Relaxed surfaces of CoFe2B2 (Cmmm)

Miller indices refer to the conventional cell with roughly a = 2.9 Å, b = 10.3 Å, c = 2.9 Å. A slab's termination, or an adsorbate's site, needn't be the most stable one. Unless it was free, the lattice is the bulk crystal's, which may come from another functional.

A (111) slab (10 B, 5 Co and 10 Fe atoms, net moment 25.6 μB), relaxed in RPBE:
25
Lattice="4.1209 0 0 -1.0497 5.391 0 0 0 23.044" pbc="T T F"
B 1.055 2.931 7.099
Fe 3.155 3.518 7.319
B 2.15 1.674 7.596
Co 1.102 4.95 7.61
Fe 0.097 1.135 7.805
B 3.137 2.472 9.066
Fe 1.104 3.103 9.252
Co 3.158 4.591 9.528
Fe 2.137 0.714 9.757
B 0.079 1.294 9.901
B 1.12 2.109 11.127
Fe 3.183 2.704 11.212
Co 1.128 4.21 11.522
Fe 0.122 0.325 11.832
B 2.185 0.921 11.917
B 3.226 1.735 13.143
Fe 1.168 2.315 13.286
Co 3.219 3.83 13.516
Fe 1.151 5.317 13.792
B 0.168 0.558 13.978
Fe 3.208 1.894 15.239
B 1.155 1.355 15.447
Co 1.154 3.471 15.434
Fe -0.899 4.902 15.725
B 2.251 0.099 15.945

A (111) slab with H added as an adsorbate (20 B, 10 Co, 20 Fe and 1 H atoms, net moment 50.5 μB), relaxed in RPBE with the first 26 atoms held:
51
Lattice="3.0711 5.391 0 -5.1706 5.391 0 0 0 23.044" pbc="T T F"
B 1.055 2.931 5.849
B 0.005 8.322 5.849
Fe -0.966 3.518 6.069
Fe -2.016 8.909 6.069
B -3.021 7.065 6.346
B 1.1 7.065 6.346
Co -3.019 4.95 6.36
Co 1.102 4.95 6.36
Fe 0.097 1.135 6.555
Fe -0.953 6.526 6.555
B -0.984 2.472 7.816
B -2.034 7.863 7.816
Fe 1.104 3.103 8.002
Fe 0.055 8.494 8.002
Co -0.963 4.591 8.278
Co -2.013 9.982 8.278
Fe -3.033 6.105 8.507
Fe 1.088 6.105 8.507
B 0.079 1.294 8.651
B -0.971 6.685 8.651
B 1.12 2.109 9.877
B 0.071 7.5 9.877
Fe -0.938 2.704 9.962
Fe -1.988 8.095 9.962
Co -2.993 4.21 10.272
Co 1.128 4.21 10.272
Fe 0.125 0.33 10.59
Fe -0.924 5.724 10.579
B -2.985 6.314 10.669
B 1.139 6.312 10.669
B -0.896 1.739 11.904
B -1.943 7.128 11.894
Fe 1.172 2.325 12.043
Fe 0.122 7.707 12.042
Co -0.902 3.838 12.225
Co -1.955 9.218 12.276
Fe -2.969 5.313 12.536
Fe 1.151 5.315 12.544
B 0.168 0.562 12.734
B -0.884 5.94 12.725
Fe -0.908 1.892 13.994
Fe -1.959 7.263 13.985
Co -2.99 3.471 14.192
Co 1.143 3.461 14.249
B -4.006 6.732 14.169
B 0.11 6.738 14.171
Fe -0.893 4.907 14.477
Fe -1.936 10.285 14.472
B -2.906 5.494 14.69
B 1.214 5.495 14.682
H -0.431 3.268 15.048

A (111) slab with Cl added as an adsorbate (20 B, 1 Cl, 10 Co and 20 Fe atoms, net moment 50.8 μB), relaxed in RPBE with the first 26 atoms held:
51
Lattice="3.0711 5.391 0 -5.1706 5.391 0 0 0 23.044" pbc="T T F"
B 1.055 2.931 5.849
B 0.005 8.322 5.849
Fe -0.966 3.518 6.069
Fe -2.016 8.909 6.069
B -3.021 7.065 6.346
B 1.1 7.065 6.346
Co -3.019 4.95 6.36
Co 1.102 4.95 6.36
Fe 0.097 1.135 6.555
Fe -0.953 6.526 6.555
B -0.984 2.472 7.816
B -2.034 7.863 7.816
Fe 1.104 3.103 8.002
Fe 0.055 8.494 8.002
Co -0.963 4.591 8.278
Co -2.013 9.982 8.278
Fe -3.033 6.105 8.507
Fe 1.088 6.105 8.507
B 0.079 1.294 8.651
B -0.971 6.685 8.651
B 1.12 2.109 9.877
B 0.071 7.5 9.877
Fe -0.938 2.704 9.962
Fe -1.988 8.095 9.962
Co -2.993 4.21 10.272
Co 1.128 4.21 10.272
Fe 0.127 0.329 10.579
Fe -0.929 5.722 10.588
B -2.984 6.321 10.67
B 1.135 6.309 10.668
B -0.893 1.728 11.892
B -1.947 7.133 11.904
Fe 0.12 7.708 12.031
Fe 1.17 2.329 12.058
Co -0.909 3.824 12.266
Co -1.947 9.224 12.267
Fe -2.972 5.319 12.535
Fe 1.158 5.297 12.543
B 0.161 0.54 12.713
B -0.878 5.948 12.726
Fe -0.893 1.877 13.99
Fe -1.933 7.247 14.004
B -4.006 6.699 14.103
B 0.123 6.738 14.141
Co -2.89 3.464 14.171
Co 1.182 3.459 14.289
Fe -0.852 4.88 14.465
Fe -1.924 10.325 14.535
B -2.883 5.474 14.658
B 1.211 5.527 14.669
Cl -2.291 8.563 16.029

A (111) slab with Cl added as an adsorbate (20 B, 1 Cl, 10 Co and 20 Fe atoms, net moment 51.4 μB), relaxed in RPBE with the first 26 atoms held:
51
Lattice="3.0711 5.391 0 -5.1706 5.391 0 0 0 23.044" pbc="T T F"
B 1.055 2.931 5.849
B 0.005 8.322 5.849
Fe -0.966 3.518 6.069
Fe -2.016 8.909 6.069
B -3.021 7.065 6.346
B 1.1 7.065 6.346
Co -3.019 4.95 6.36
Co 1.102 4.95 6.36
Fe 0.097 1.135 6.555
Fe -0.953 6.526 6.555
B -0.984 2.472 7.816
B -2.034 7.863 7.816
Fe 1.104 3.103 8.002
Fe 0.055 8.494 8.002
Co -0.963 4.591 8.278
Co -2.013 9.982 8.278
Fe -3.033 6.105 8.507
Fe 1.088 6.105 8.507
B 0.079 1.294 8.651
B -0.971 6.685 8.651
B 1.12 2.109 9.877
B 0.071 7.5 9.877
Fe -0.938 2.704 9.962
Fe -1.988 8.095 9.962
Co -2.993 4.21 10.272
Co 1.128 4.21 10.272
Fe 0.123 0.335 10.59
Fe -0.928 5.712 10.573
B -2.988 6.319 10.669
B 1.138 6.311 10.674
B -0.9 1.74 11.904
B -1.938 7.122 11.889
Fe 0.121 7.697 12.038
Fe 1.174 2.344 12.052
Co -0.912 3.833 12.267
Co -1.942 9.217 12.264
Fe -2.964 5.321 12.531
Fe 1.153 5.295 12.551
B 0.167 0.57 12.724
B -0.887 5.932 12.727
Fe -0.884 1.889 14.023
Fe -1.953 7.28 13.993
B -3.987 6.711 14.101
B 0.108 6.722 14.13
Co -3.005 3.469 14.164
Co 1.167 3.463 14.291
Fe -0.904 4.929 14.545
Fe -1.932 10.27 14.46
B -2.918 5.499 14.681
B 1.241 5.516 14.657
Cl -0.469 3.19 16.07

A (111) slab (20 B, 10 Co and 20 Fe atoms, net moment 51.1 μB), relaxed in RPBE with the first 26 atoms held:
50
Lattice="3.0711 5.391 0 -5.1706 5.391 0 0 0 23.044" pbc="T T F"
B 1.055 2.931 5.849
B 0.005 8.322 5.849
Fe -0.966 3.518 6.069
Fe -2.016 8.909 6.069
B -3.021 7.065 6.346
B 1.1 7.065 6.346
Co -3.019 4.95 6.36
Co 1.102 4.95 6.36
Fe 0.097 1.135 6.555
Fe -0.953 6.526 6.555
B -0.984 2.472 7.816
B -2.034 7.863 7.816
Fe 1.104 3.103 8.002
Fe 0.055 8.494 8.002
Co -0.963 4.591 8.278
Co -2.013 9.982 8.278
Fe -3.033 6.105 8.507
Fe 1.088 6.105 8.507
B 0.079 1.294 8.651
B -0.971 6.685 8.651
B 1.12 2.109 9.877
B 0.071 7.5 9.877
Fe -0.938 2.704 9.962
Fe -1.988 8.095 9.962
Co -2.993 4.21 10.272
Co 1.128 4.21 10.272
Fe 0.124 0.329 10.583
Fe -0.926 5.718 10.582
B -2.984 6.312 10.668
B 1.136 6.312 10.668
B -0.893 1.736 11.896
B -1.943 7.127 11.895
Fe 1.17 2.317 12.038
Fe 0.121 7.706 12.037
Co -0.9 3.831 12.266
Co -1.949 9.222 12.265
Fe -2.968 5.318 12.541
Fe 1.153 5.316 12.542
B 0.171 0.559 12.73
B -0.879 5.95 12.73
Fe -0.906 1.896 13.99
Fe -1.956 7.287 13.992
Co -2.962 3.472 14.183
Co 1.159 3.472 14.185
B -4.009 6.747 14.198
B 0.112 6.747 14.198
Fe -0.894 4.901 14.477
Fe -1.944 10.293 14.477
B -2.915 5.49 14.695
B 1.206 5.491 14.695
